Relaxed structures from a DFT study of CoH(PF3)4 adsorbed on Al/Co-terminated CoAl(110) precovered with 1.9 PF3 per nm²

They can include metastable forms and reference structures, such as a clean host or a free molecule. Learned potentials proposed many of the starting structures, and made any amorphous part.

A slab (Al56Co57F21HP7), relaxed in rev-vdW-DF2 with the first 56 atoms held:
142
Lattice="13.9062 0 0 -4.6354 11.472 0 0 0 27.5" pbc="T T F"
Al 0 0 6
Al 6.953 0 6
Co 4.635 0.819 6
Co 11.589 0.819 6
Al 2.318 1.639 6
Al 9.271 1.639 6
Co 0 2.458 6
Co 6.953 2.458 6
Al 4.635 3.278 6
Al 11.589 3.278 6
Co 2.318 4.097 6
Co 9.271 4.097 6
Al 0 4.917 6
Al 6.953 4.917 6
Co -2.318 5.736 6
Co 4.635 5.736 6
Al 2.318 6.555 6
Al 9.271 6.555 6
Co 0 7.375 6
Co 6.953 7.375 6
Al -2.318 8.194 6
Al 4.635 8.194 6
Co 2.318 9.014 6
Co 9.271 9.014 6
Al 0 9.833 6
Al 6.953 9.833 6
Co -2.318 10.653 6
Co 4.635 10.653 6
Al 3.477 0 8.007
Al 10.43 0 8.007
Co 1.159 0.819 8.007
Co 8.112 0.819 8.007
Al 5.794 1.639 8.007
Al 12.747 1.639 8.007
Co 3.477 2.458 8.007
Co 10.43 2.458 8.007
Al 1.159 3.278 8.007
Al 8.112 3.278 8.007
Co -1.159 4.097 8.007
Co 5.794 4.097 8.007
Al 3.477 4.917 8.007
Al 10.43 4.917 8.007
Co 1.159 5.736 8.007
Co 8.112 5.736 8.007
Al -1.159 6.555 8.007
Al 5.794 6.555 8.007
Co 3.477 7.375 8.007
Co 10.43 7.375 8.007
Al 1.159 8.194 8.007
Al 8.112 8.194 8.007
Co -1.159 9.014 8.007
Co 5.794 9.014 8.007
Al -3.477 9.833 8.007
Al 3.477 9.833 8.007
Co 1.159 10.653 8.007
Co 8.112 10.653 8.007
Al 0.004 0 10.023
Co 4.622 0.839 10.011
Co 11.59 0.82 10.031
Al 2.316 1.638 10.024
Al 9.266 1.637 10.026
Co 0.002 2.459 9.988
Co 6.95 2.456 9.988
Al 4.634 3.277 10.03
Al 11.589 3.283 10.025
Co 2.328 4.079 10.008
Co 9.28 4.075 10.013
Al 0 4.924 10.008
Al 6.948 4.918 10.007
Co -2.315 5.731 9.99
Co 4.637 5.731 9.989
Al 2.317 6.558 10.008
Al 9.268 6.554 10.004
Co 0 7.38 9.99
Co 6.948 7.379 9.989
Al -2.313 8.191 10.007
Al 4.635 8.191 10.011
Co 2.324 9.011 9.988
Co 9.261 9.033 10.012
Al 0.006 9.834 10.006
Al 6.953 9.829 10.028
Co -2.317 10.659 9.988
Co 4.637 10.652 9.989
Al 2.318 11.468 10.007
Co 1.161 0.816 11.941
Co 8.101 0.808 11.939
Co -1.149 4.119 11.938
Co 5.794 4.103 11.939
Co 1.152 5.75 11.926
Co 8.102 5.735 11.924
Co 3.479 7.375 11.937
Co 10.43 7.367 11.919
Co -1.144 9.012 11.93
Co 5.781 9.001 11.939
Co 1.171 10.648 11.926
Al 5.807 1.623 12.098
Al 12.755 1.663 12.056
Co 3.458 2.448 12.105
Co 10.425 2.459 12.102
Al 1.142 3.31 12.087
Al 8.082 3.292 12.085
Al 3.465 4.944 12.083
Al 10.417 4.944 12.089
Al -1.159 6.57 12.136
Al 5.793 6.551 12.137
Al 1.166 8.199 12.127
Al 8.119 8.165 12.088
Al -3.437 9.803 12.078
Al 3.468 9.822 12.128
Co 8.128 10.656 12.105
Al -1.135 11.442 12.093
Al 5.784 11.453 12.059
P 3.436 2.47 14.149
P 10.321 2.481 14.142
P 8.258 10.641 14.145
F 9.131 3.231 14.894
F 3.389 3.85 14.945
F 9.46 9.89 14.882
F 13.041 0.529 14.958
F 10.187 1.122 14.962
F 2.262 1.77 14.959
F 4.63 1.842 14.988
F 11.488 3.107 15.014
F 7.104 10.017 15.033
H 1.312 8.927 15.106
F 1.109 5.974 15.41
F 3.346 6.785 15.439
F -1.514 8.192 15.448
F 3.987 10.02 15.419
F 6.947 0.223 15.533
F -1.117 10.53 15.459
P 2.005 6.964 16.253
P -0.682 9.249 16.276
P 2.72 10.376 16.296
Co 1.324 8.884 16.608
F 2.342 5.988 17.448
F -1.687 9.416 17.484
F 3.475 11.05 17.508
P 1.313 8.866 18.683
F 0.399 7.829 19.43
F 2.656 8.587 19.448
F 0.871 10.162 19.454
